Relaxed structures from a DFT study of an O vacancy near the interface of amorphous Al2O3 on amorphous In3GaZn2O8

They can include metastable forms and reference structures, such as a clean host or a free molecule. Learned potentials proposed many of the starting structures, and made any amorphous part.

A periodic cell (Al52Ga10In30O157Zn20, charge +1, net moment 1 μB), relaxed in r2SCAN:
269
Lattice="11 0 0 0 11 0 0 0 26.1985" pbc="T T T"
O 0.279 10.077 0.205
In 8.362 3.462 0.271
O 7.46 9.382 0.311
O 5.548 6.987 0.623
In 2.658 4.012 0.744
Zn 6.805 0.163 0.784
Zn 3.54 0.448 0.774
In 3.48 7.583 1.034
Ga 6.339 5.326 1.134
O 8.237 5.311 1.14
In 9.362 9.096 1.089
O 5.883 3.379 1.174
O 1.32 7.811 1.154
In 0.114 6.131 1.52
Zn 0.213 2.422 1.573
O 9.336 2.411 1.712
O 3.308 9.707 1.719
O 3.304 2.098 1.944
Zn 1.344 9.772 1.925
O 1.02 4.074 2.293
O 9.545 7.409 2.391
O 5.836 0.132 2.47
O 0.915 0.801 2.57
O 8.88 10.518 2.578
In 5.378 2.171 2.77
O 6.391 5.739 3.046
Zn 8.437 5.75 3.034
O 3.859 7.12 3.007
Ga 10.363 0.1 3.504
Ga 2.384 1.573 3.507
Zn 8.932 2.736 3.539
Zn 4.437 5.29 3.625
O 0.281 9.451 3.639
In 4.309 9.52 3.555
O 0.62 6.528 3.665
O 7.208 1.998 3.914
O 9.505 4.498 4.107
O 4.766 3.506 4.221
Ga 10.271 7.778 4.15
O 6.148 8.966 4.24
In 7.296 10.739 4.173
O 3.529 0.367 4.322
Zn 2.374 7.101 4.291
In 0.729 4.454 4.364
O 10.064 1.49 4.61
In 6.525 7.006 4.804
O 1.799 2.603 4.909
O 2.762 5.299 4.866
O 8.632 7.167 4.98
O 3.024 8.7 5.172
Zn 1.269 9.503 5.374
In 6.354 2.892 5.636
O 8.863 10.152 5.593
O 6.953 5.028 5.792
O 10.92 8.121 5.928
O 6.37 0.528 5.984
Zn 4.338 0.55 6.072
In 9.058 4.883 6.189
In 3.137 3.939 6.301
O 5.111 6.869 6.314
O 0.226 4.847 6.361
In 9.225 1.018 6.505
Zn 1.219 1.594 6.538
O 4.546 2.423 6.633
O 8.161 2.913 6.767
In 8.975 8.424 6.909
O 1.194 10.666 6.864
Zn 0.453 6.584 7.094
In 3.911 8.274 7.145
Zn 5.885 5.442 7.388
O 10.641 2.082 7.471
O 4.329 10.311 7.603
O 9.42 6.407 7.673
O 2.161 2.801 7.78
O 1.848 7.776 7.87
O 7.175 8.696 7.936
In 6.473 10.744 7.991
O 4.187 4.718 8.141
Ga 0.973 9.475 8.225
O 8.409 0.519 8.401
In 4.038 2.528 8.735
O 10.218 9.116 8.771
O 5.981 1.688 8.921
In 7.805 2.752 8.878
O 6.865 4.796 8.969
In 0.409 3.003 9.132
Zn 8.674 5.584 9.287
O 4.402 8.043 9.252
O 9.47 3.832 9.718
Zn 2.323 7.507 9.834
O 1.849 9.639 9.845
In 6.59 8.151 9.898
In 3.997 10.108 9.885
O 3.293 1.063 10.027
In 4.848 5.183 10.118
In 9.268 0.07 10.228
O 6.132 10.196 10.161
O 10.892 1.298 10.342
Ga 10.193 8.037 10.342
O 1.867 3.729 10.408
O 8.531 7.201 10.405
O 0.565 6.889 10.602
Zn 1.528 0.412 10.682
O 4.661 3.225 10.746
Zn 5.976 1.607 10.934
O 7.97 1.666 10.89
O 3.233 6.311 11.078
O 6.04 6.508 11.167
O 9.88 9.501 11.514
Ga 3.021 2.734 11.589
In 9.221 2.966 11.883
In 1.453 5.304 11.854
O 3.744 9.543 12.011
Zn 7.883 6.398 12.149
O 2.105 1.284 12.333
In 4.508 7.492 12.315
O 10.847 4.018 12.421
O 7.939 4.537 12.586
O 5.298 1.234 12.688
O 6.261 8.591 12.678
Zn 5.508 10.353 12.824
O 2.912 4.075 12.855
O 9.999 1.387 13.274
Ga 9.922 8.963 13.302
O 8.706 7.564 13.497
Ga 0.817 1.438 13.595
In 2.451 9.481 13.64
O 0.624 8.38 13.717
O 0.924 5.665 14.03
O 3.393 7.548 14.004
Ga 5.881 2.067 14.196
O 5.673 3.911 14.235
Al 10.953 4.235 14.15
Al 7.516 4.228 14.274
O 7.696 2.422 14.444
Zn 3.837 4.497 14.379
In 7.135 8.518 14.582
O 1.287 10.95 14.571
O 0.907 2.879 14.727
O 6.34 10.465 14.673
O 9.388 9.924 14.813
Al 0.744 7.101 14.945
O 9.427 4.51 15.008
In 9.125 1.077 15.202
O 7.262 5.723 15.337
O 3.053 9.409 15.718
Al 3.626 7.658 15.85
O 5.228 1.59 15.917
O 4.03 5.787 15.897
Al 8.956 5.984 15.934
O 10.197 7.266 15.85
O 5.601 7.705 15.933
O 1.906 6.912 16.227
Al 6.121 0.079 16.284
O 2.984 3.543 16.27
Al 9.748 8.968 16.309
Al 1.797 10.538 16.263
Al 5.751 5.877 16.378
Al 1.202 2.654 16.486
O 8.062 8.476 16.623
O 10.362 2.07 16.682
Al 2.353 5.211 16.68
O 7.804 0.406 16.787
O 2.032 1.159 16.873
Al 4.517 2.889 16.939
O 0.26 9.742 16.933
O 0.619 4.328 17.028
O 5.712 4.203 17.207
Al 9.75 3.594 17.381
O 5.471 9.872 17.394
O 8.863 5.177 17.51
Al 6.512 8.301 17.482
O 8.009 2.899 17.813
O 3.834 7.776 17.86
O 6.597 6.437 17.953
Al 7.242 4.477 18.093
O 2.556 10.28 18.219
Al 7.883 1.246 18.335
Al 4.055 9.432 18.335
O 4.173 2.053 18.433
O 2.516 5.323 18.436
Al 2.51 1.157 18.7
Al 0.794 9.646 18.669
O 1.396 2.594 18.811
Al 2.667 6.988 18.924
Al 1.073 4.394 19.065
O 1.284 8.024 19.145
O 6.435 0.635 19.173
O 10.158 3.512 19.176
O 6.798 8.588 19.243
O 10.103 9.117 19.263
O 9.281 0.906 19.374
O -0.001 5.772 19.45
Al 10.844 1.875 19.531
O 0.743 0.232 19.561
Al 7.181 6.852 19.672
O 7.461 4.771 19.85
Al 5.028 1.58 19.94
Al 10.622 7.463 19.894
Al 9.397 5.053 19.968
O 8.885 6.829 20.05
O 4.497 9.412 20.135
Al 6.338 10.045 20.28
Al 9.418 10.369 20.259
O 3.324 0.916 20.39
O 3.377 6.823 20.53
O 5.876 6.441 20.829
O 5.847 2.898 20.919
O 1.796 4.343 20.885
O 7.917 10.233 21.093
O 0.38 1.932 21.281
Al 6.088 4.695 21.258
Al 4.769 7.809 21.263
O 5.534 0.423 21.41
Al 0.887 0.219 21.457
Al 3.747 10.522 21.483
O 9.805 4.611 21.646
Al 2.894 5.534 21.622
O 0.117 7.466 21.603
O 2.028 9.871 21.553
O 10.355 10.415 21.732
O 6.093 8.806 21.987
Al 1.33 3.127 22.07
O 4.306 4.609 22.198
Al 6.389 1.797 22.259
Al 1.65 8.186 22.369
Al 0.078 5.792 22.515
O 3.57 8.31 22.558
O 7.147 4.859 22.74
Al 7.494 9.546 22.655
O 8.066 2.243 22.761
O 1.856 6.349 22.794
O 2.707 2.405 22.988
Al 8.748 4.045 22.958
O 0.677 4.106 23.339
O 3.923 10.914 23.311
O 0.934 0.429 23.443
Al 10.389 9.987 23.418
Al 4.051 3.434 23.505
O 8.916 8.891 23.476
O 5.485 2.394 23.68
O 9.815 5.959 23.741
O 6.979 10.989 23.677
Al 2.58 0.861 23.878
O 0.681 8.811 23.86
O 4.963 6.45 24.067
Al 8.293 1.229 24.238
Al 6.485 5.701 24.172
Al 4.068 7.894 24.17
Al 9.18 7.382 24.421
Al 5.316 10.784 24.399
O 9.738 0.273 24.568
O 9.337 3.5 24.592
O 7.483 7.056 24.825
Al 0.058 3.866 24.935
O 5.267 9.072 24.903
Al 0.449 0.608 25.331
O 3.915 3.458 25.297
O 2.737 8.016 25.31
O 6.555 4.424 25.373
O 2.276 0.579 25.553
Al 5.653 2.737 25.576
Al 0.937 8.418 25.614
O 7.414 1.745 25.706
O 5.131 0.815 25.849
O 0.403 2.333 25.809
O 10.185 7.753 25.831
Al 6.467 8.12 25.817
O 0.779 5.02 26.059

A periodic cell (Al52Ga10In30O157Zn20, charge +2), relaxed in r2SCAN:
269
Lattice="11 0 0 0 11 0 0 0 26.1985" pbc="T T T"
O 0.675 4.975 0.069
In 8.438 3.444 0.228
O 0.388 10.185 0.158
O 7.503 9.423 0.267
In 2.174 3.19 0.46
O 5.61 7.014 0.612
Zn 3.607 0.293 0.74
Zn 6.843 0.206 0.761
In 3.524 7.574 0.942
Ga 6.339 5.302 1.101
O 8.257 5.297 1.086
O 1.346 7.925 1.124
O 5.862 3.366 1.19
In 9.35 9.177 1.179
In 0.028 6.354 1.444
O 3.371 9.609 1.717
Zn 10.915 2.034 1.781
O 9.077 2.29 1.75
O 3.373 1.904 1.872
Zn 1.356 9.79 1.989
O 5.874 0.091 2.442
O 9.443 7.423 2.417
O 1.264 3.336 2.479
O 3.426 6.282 2.478
O 8.908 10.53 2.667
O 0.885 0.586 2.755
In 5.362 2.116 2.772
O 6.367 5.707 3.019
Zn 8.41 5.662 2.992
Ga 2.286 1.712 3.441
Zn 4.391 5.054 3.524
O 0.564 6.356 3.53
Zn 8.875 2.681 3.601
In 4.374 9.734 3.551
O 0.255 9.258 3.651
Ga 10.312 10.882 3.849
O 7.163 1.935 3.958
Zn 2.417 6.937 4.028
O 9.491 4.451 4.067
Ga 10.261 7.635 4.161
O 6.148 8.91 4.169
In 7.305 10.699 4.185
O 3.564 0.496 4.293
O 4.744 3.392 4.265
In 0.728 4.322 4.335
O 10.078 1.506 4.656
In 6.513 6.945 4.782
O 2.704 5.244 4.902
O 3.108 8.533 4.891
O 1.821 2.538 5.034
O 8.618 7.102 5.027
Zn 1.365 9.281 5.318
O 9.04 10.153 5.484
In 6.359 2.835 5.679
O 6.936 4.959 5.782
O 10.96 7.972 5.905
O 6.4 0.456 5.998
Zn 4.312 0.551 6.079
In 9.039 4.891 6.164
In 3.127 3.887 6.319
O 0.175 4.741 6.335
O 5.119 6.811 6.288
In 9.234 1.022 6.545
Zn 1.296 1.463 6.594
O 4.567 2.391 6.688
O 8.207 2.896 6.801
O 1.367 10.509 6.753
In 9.034 8.373 6.908
Zn 0.492 6.462 7.095
In 3.912 8.213 7.079
Zn 5.879 5.395 7.389
O 4.325 10.239 7.536
O 10.754 1.695 7.674
O 9.454 6.365 7.683
O 2.155 2.775 7.818
O 1.882 7.713 7.819
O 7.209 8.663 7.866
In 6.455 10.702 8.003
O 4.188 4.698 8.16
Ga 1.014 9.43 8.177
O 8.381 0.469 8.398
O 10.254 9.091 8.716
In 4.029 2.519 8.776
O 5.973 1.658 8.945
In 7.782 2.741 8.905
O 6.875 4.785 8.976
In 0.427 2.95 9.166
O 4.415 7.989 9.195
Zn 8.706 5.55 9.293
O 9.491 3.792 9.694
Zn 2.342 7.47 9.798
In 6.602 8.092 9.825
O 1.849 9.61 9.814
In 3.997 10.05 9.859
O 3.306 1 10.002
In 4.849 5.181 10.132
O 6.126 10.123 10.121
In 9.305 0.086 10.203
Ga 10.207 8.032 10.31
O 1.882 3.727 10.427
O 8.546 7.187 10.382
O 10.901 1.319 10.495
O 0.575 6.875 10.562
Zn 1.555 0.398 10.686
O 4.658 3.219 10.773
O 7.971 1.658 10.89
Zn 5.974 1.601 10.953
O 3.241 6.317 11.087
O 6.047 6.517 11.168
O 9.892 9.494 11.48
Ga 3.024 2.765 11.636
In 9.236 2.951 11.888
In 1.448 5.323 11.852
O 3.738 9.547 12
Zn 7.892 6.408 12.144
O 2.134 1.296 12.347
In 4.512 7.505 12.322
O 10.843 4.04 12.418
O 7.955 4.543 12.587
O 5.295 1.243 12.703
O 6.246 8.604 12.71
Zn 5.494 10.363 12.842
O 2.906 4.112 12.881
O 10.003 1.415 13.304
Ga 9.923 8.982 13.279
O 8.71 7.584 13.487
Ga 0.824 1.47 13.589
In 2.454 9.512 13.64
O 0.626 8.414 13.716
O 0.913 5.695 14.027
O 3.391 7.579 14.013
Al 10.943 4.266 14.144
Ga 5.885 2.089 14.202
O 5.677 3.935 14.237
Al 7.522 4.25 14.277
Zn 3.852 4.544 14.385
O 7.696 2.445 14.463
In 7.149 8.551 14.585
O 1.292 10.985 14.572
O 0.898 2.913 14.73
O 6.354 10.502 14.68
O 9.383 9.946 14.797
Al 0.747 7.131 14.941
O 9.43 4.535 15.025
In 9.129 1.105 15.218
O 7.264 5.746 15.346
O 3.052 9.448 15.729
O 5.226 1.624 15.927
O 4.032 5.82 15.908
Al 8.958 6.015 15.939
O 10.2 7.296 15.851
Al 3.627 7.695 15.851
O 5.606 7.737 15.941
O 1.904 6.942 16.231
Al 6.128 0.118 16.285
O 2.974 3.576 16.286
Al 9.75 8.999 16.292
Al 1.792 10.581 16.26
Al 5.754 5.91 16.382
Al 1.19 2.694 16.481
O 8.068 8.509 16.628
O 10.36 2.11 16.711
Al 2.359 5.247 16.686
O 7.808 0.441 16.807
O 2.008 1.199 16.893
Al 4.513 2.923 16.944
O 0.251 9.786 16.932
O 0.611 4.361 17.063
O 5.706 4.237 17.225
Al 9.744 3.637 17.398
O 5.477 9.915 17.398
O 8.866 5.224 17.528
Al 6.512 8.341 17.476
O 8.009 2.944 17.828
O 3.831 7.824 17.853
O 6.6 6.468 17.963
Al 7.241 4.521 18.1
O 2.547 10.325 18.236
Al 7.88 1.292 18.346
Al 4.051 9.482 18.319
O 4.16 2.083 18.44
O 2.505 5.368 18.447
Al 2.496 1.203 18.709
Al 0.787 9.699 18.664
O 1.395 2.646 18.86
Al 2.656 7.041 18.902
Al 1.055 4.445 19.059
O 1.269 8.07 19.136
O 6.433 0.679 19.195
O 10.145 3.572 19.218
O 6.793 8.628 19.241
O 10.101 9.179 19.278
O 9.274 0.973 19.399
Al 10.839 1.936 19.549
O 10.989 5.821 19.5
O 0.734 0.289 19.57
Al 7.177 6.9 19.668
Al 5.008 1.608 19.94
O 7.467 4.798 19.869
Al 10.612 7.526 19.885
Al 9.381 5.113 19.997
O 8.876 6.887 20.067
O 4.501 9.461 20.125
Al 6.343 10.086 20.271
Al 9.426 10.434 20.27
O 3.309 0.95 20.413
O 3.391 6.88 20.5
O 5.873 6.471 20.82
O 5.824 2.931 20.922
O 1.751 4.433 20.914
O 7.923 10.272 21.092
Al 6.062 4.731 21.242
Al 4.78 7.859 21.219
O 0.369 1.997 21.318
Al 0.9 0.286 21.438
O 5.514 0.447 21.433
Al 3.745 10.541 21.497
Al 2.92 5.592 21.589
O 0.121 7.538 21.596
O 2.016 9.928 21.568
O 9.748 4.744 21.742
O 10.364 10.5 21.745
O 6.115 8.816 21.965
Al 1.328 3.196 22.099
O 4.301 4.653 22.194
Al 6.316 1.836 22.267
Al 0.172 5.879 22.421
Al 1.665 8.261 22.366
O 3.606 8.4 22.524
Al 7.515 9.539 22.63
O 7.121 4.842 22.73
O 8.032 2.193 22.759
O 1.921 6.448 22.758
Al 8.647 3.911 22.864
O 2.713 2.468 22.973
O 3.905 10.944 23.347
O 0.744 4.223 23.359
Al 10.423 10.063 23.422
O 0.952 0.473 23.508
Al 4.028 3.514 23.537
O 8.957 8.928 23.46
O 5.454 2.454 23.702
O 6.965 10.949 23.677
Al 2.598 0.95 23.881
O 0.685 8.863 23.86
O 10.263 6.169 23.961
O 4.994 6.485 24.05
Al 4.094 7.926 24.125
Al 8.228 1.141 24.225
Al 6.503 5.711 24.168
Al 5.317 10.771 24.398
O 9.291 3.784 24.528
Al 9.261 7.488 24.461
O 9.729 0.318 24.567
Al 10.835 4.63 24.765
O 7.565 7.052 24.785
O 5.298 9.068 24.894
Al 0.433 0.714 25.342
O 3.834 3.503 25.335
O 2.759 8.085 25.261
O 6.497 4.456 25.39
O 2.325 0.929 25.596
Al 5.614 2.775 25.61
Al 0.978 8.559 25.616
O 7.412 1.783 25.653
O 5.157 0.803 25.839
Al 6.525 8.13 25.794
O 10.188 7.879 25.919
O 0.263 2.332 26.035

A periodic cell (Al52Ga10In30O157Zn20), relaxed in r2SCAN:
269
Lattice="11 0 0 0 11 0 0 0 26.1985" pbc="T T T"
O 0.261 10.058 0.206
In 8.364 3.434 0.311
O 7.471 9.402 0.296
O 5.573 7.013 0.628
In 2.827 4.422 0.707
Zn 6.797 0.171 0.784
Zn 3.522 0.456 0.789
Ga 6.344 5.334 1.103
O 8.246 5.308 1.127
In 3.441 7.427 1.054
In 9.365 9.084 1.083
O 5.952 3.361 1.171
O 1.28 7.794 1.159
Zn 0.307 2.5 1.534
In 0.1 6.096 1.547
O 9.403 2.399 1.718
O 3.309 9.676 1.696
Zn 1.365 9.742 1.919
O 3.364 2.055 1.991
O 0.966 4.154 2.309
O 9.535 7.412 2.407
O 5.858 0.132 2.483
O 0.933 0.82 2.534
O 8.887 10.513 2.573
In 5.383 2.181 2.769
O 6.385 5.737 3.031
Zn 8.427 5.753 3.019
O 3.904 7.219 3.083
Ga 10.385 0.142 3.436
Ga 2.407 1.545 3.5
Zn 8.954 2.742 3.527
In 4.3 9.468 3.535
Zn 4.419 5.295 3.578
O 0.282 9.477 3.642
O 0.617 6.564 3.713
O 7.224 2.01 3.912
O 9.482 4.514 4.109
O 4.774 3.521 4.246
Ga 10.266 7.807 4.164
In 7.3 10.739 4.162
Zn 2.375 7.114 4.318
O 6.148 8.978 4.267
O 3.48 0.294 4.356
In 0.722 4.465 4.365
O 10.076 1.483 4.605
In 6.506 7.007 4.785
O 1.812 2.595 4.896
O 2.767 5.301 4.853
O 8.625 7.176 5.004
O 3.017 8.693 5.234
Zn 1.278 9.534 5.363
In 6.37 2.887 5.634
O 8.834 10.151 5.618
O 6.94 5.028 5.789
O 6.38 0.535 5.987
O 10.91 8.159 5.955
Zn 4.348 0.52 6.058
In 3.185 3.897 6.229
In 9.042 4.923 6.173
O 0.203 4.851 6.363
O 5.16 6.909 6.363
In 9.221 1.022 6.486
Zn 1.229 1.593 6.522
O 4.564 2.391 6.637
O 8.179 2.927 6.768
In 8.955 8.433 6.915
O 1.226 10.669 6.879
Zn 0.45 6.595 7.076
In 3.908 8.279 7.167
Zn 5.896 5.446 7.393
O 10.657 2.026 7.491
O 4.34 10.318 7.63
O 9.416 6.426 7.685
O 2.168 2.824 7.752
O 1.838 7.768 7.898
O 7.192 8.726 8.002
In 6.473 10.758 7.997
O 4.203 4.71 8.133
Ga 0.969 9.472 8.221
O 8.406 0.538 8.395
In 4.036 2.54 8.723
O 10.214 9.145 8.802
O 5.983 1.7 8.924
In 7.816 2.755 8.872
O 6.877 4.794 8.977
In 0.423 3.015 9.105
Zn 8.676 5.592 9.287
O 4.396 8.057 9.287
O 9.486 3.841 9.71
Zn 2.324 7.509 9.847
In 6.588 8.179 9.948
O 1.84 9.656 9.851
In 3.983 10.129 9.886
O 3.273 1.089 10.032
In 4.86 5.18 10.108
In 9.287 0.064 10.199
O 6.112 10.229 10.2
O 10.875 1.338 10.376
O 1.867 3.726 10.406
O 8.536 7.202 10.424
Ga 10.195 8.042 10.354
O 0.569 6.9 10.633
Zn 1.507 0.424 10.681
O 4.668 3.227 10.748
Zn 5.989 1.606 10.93
O 7.981 1.659 10.886
O 3.235 6.298 11.082
O 6.045 6.498 11.178
O 9.88 9.508 11.527
Ga 3.026 2.718 11.575
In 9.259 2.948 11.855
In 1.459 5.294 11.857
O 3.74 9.541 12.015
Zn 7.895 6.372 12.149
O 2.105 1.273 12.339
In 4.505 7.489 12.308
O 10.855 4.018 12.434
O 7.961 4.514 12.588
O 5.3 1.236 12.687
O 6.266 8.592 12.659
Zn 5.514 10.356 12.799
O 2.909 4.051 12.857
O 10.007 1.39 13.29
Ga 9.921 8.957 13.305
O 8.704 7.555 13.502
Ga 0.826 1.433 13.606
In 2.45 9.476 13.641
O 0.622 8.372 13.726
O 0.933 5.654 14.045
O 3.396 7.54 14.002
Ga 5.879 2.061 14.198
O 5.676 3.906 14.231
Al 10.96 4.225 14.163
Al 7.523 4.212 14.272
Zn 3.837 4.487 14.373
O 7.691 2.411 14.466
In 7.13 8.513 14.573
O 1.287 10.939 14.578
O 0.914 2.87 14.741
O 6.334 10.456 14.668
O 9.387 9.916 14.817
O 9.434 4.497 15.023
Al 0.744 7.093 14.951
In 9.129 1.071 15.207
O 7.264 5.71 15.333
O 3.055 9.398 15.717
Al 3.627 7.648 15.848
O 5.224 1.58 15.918
O 4.028 5.777 15.892
Al 8.953 5.979 15.937
O 10.197 7.257 15.856
O 5.601 7.693 15.924
O 1.909 6.909 16.23
Al 6.12 0.069 16.281
O 2.984 3.535 16.278
Al 9.746 8.96 16.312
Al 1.801 10.527 16.269
Al 5.75 5.864 16.371
Al 1.206 2.647 16.503
O 8.06 8.463 16.618
O 10.365 2.061 16.69
Al 2.35 5.205 16.681
O 7.803 0.394 16.786
O 2.037 1.147 16.874
Al 4.514 2.877 16.944
O 0.26 9.732 16.933
O 0.618 4.328 17.021
O 5.709 4.191 17.204
Al 9.749 3.591 17.372
O 5.468 9.858 17.385
O 8.858 5.172 17.513
Al 6.509 8.289 17.477
O 8.007 2.891 17.807
O 6.59 6.428 17.946
O 3.836 7.764 17.862
Al 7.237 4.467 18.092
O 2.557 10.265 18.215
Al 7.879 1.238 18.333
Al 4.057 9.421 18.338
O 4.17 2.043 18.438
O 2.515 5.317 18.437
Al 2.505 1.144 18.707
Al 0.796 9.64 18.672
O 1.395 2.592 18.794
Al 2.668 6.981 18.93
Al 1.069 4.391 19.069
O 1.282 8.016 19.142
O 6.43 0.625 19.163
O 10.158 3.508 19.165
O 6.792 8.578 19.236
O 10.103 9.113 19.258
O 9.281 0.899 19.365
O 10.994 5.77 19.436
O 0.75 0.233 19.55
Al 10.842 1.87 19.524
Al 7.172 6.841 19.671
O 7.455 4.768 19.845
Al 5.027 1.569 19.947
Al 10.617 7.457 19.89
Al 9.392 5.049 19.957
O 8.879 6.826 20.036
O 4.49 9.402 20.133
Al 6.33 10.03 20.282
Al 9.414 10.364 20.255
O 3.319 0.906 20.392
O 3.367 6.816 20.541
O 5.865 6.432 20.823
O 5.851 2.887 20.916
O 1.786 4.338 20.887
O 7.913 10.232 21.083
O 0.378 1.93 21.268
Al 6.08 4.684 21.265
Al 4.762 7.799 21.278
O 5.532 0.413 21.399
Al 0.887 0.217 21.466
O 2.017 9.857 21.535
Al 3.738 10.51 21.489
O 9.807 4.606 21.624
Al 2.886 5.524 21.633
O 0.107 7.458 21.599
O 10.353 10.41 21.722
O 6.094 8.806 21.97
Al 1.311 3.125 22.078
O 4.303 4.596 22.192
Al 6.412 1.78 22.259
Al 1.642 8.182 22.372
Al 0.06 5.784 22.51
O 3.562 8.321 22.562
O 8.077 2.268 22.744
O 7.131 4.876 22.74
Al 7.484 9.559 22.655
O 1.84 6.342 22.795
O 2.694 2.409 22.986
Al 8.76 4.118 22.985
O 0.642 4.104 23.339
O 3.916 10.925 23.305
O 0.938 0.423 23.421
Al 10.377 9.976 23.409
Al 4.059 3.415 23.502
O 8.905 8.884 23.455
O 6.979 0.02 23.649
O 5.492 2.373 23.666
O 9.728 5.937 23.685
Al 2.572 0.868 23.888
O 0.671 8.804 23.854
O 4.935 6.47 24.046
Al 8.321 1.275 24.228
Al 6.455 5.718 24.17
Al 4.054 7.922 24.188
Al 9.151 7.374 24.407
Al 5.318 10.816 24.393
O 9.736 0.263 24.547
O 9.318 3.485 24.603
O 7.456 7.075 24.811
Al 0.052 3.829 24.95
O 5.276 9.096 24.879
Al 0.439 0.582 25.338
O 3.929 3.458 25.275
O 2.724 8.02 25.322
O 6.538 4.445 25.37
O 2.264 0.545 25.55
Al 5.646 2.742 25.575
Al 0.927 8.401 25.618
O 7.421 1.742 25.697
O 0.365 2.292 25.785
O 10.164 7.747 25.801
Al 6.461 8.15 25.818
O 5.126 0.825 25.852
O 0.717 5.029 26.037
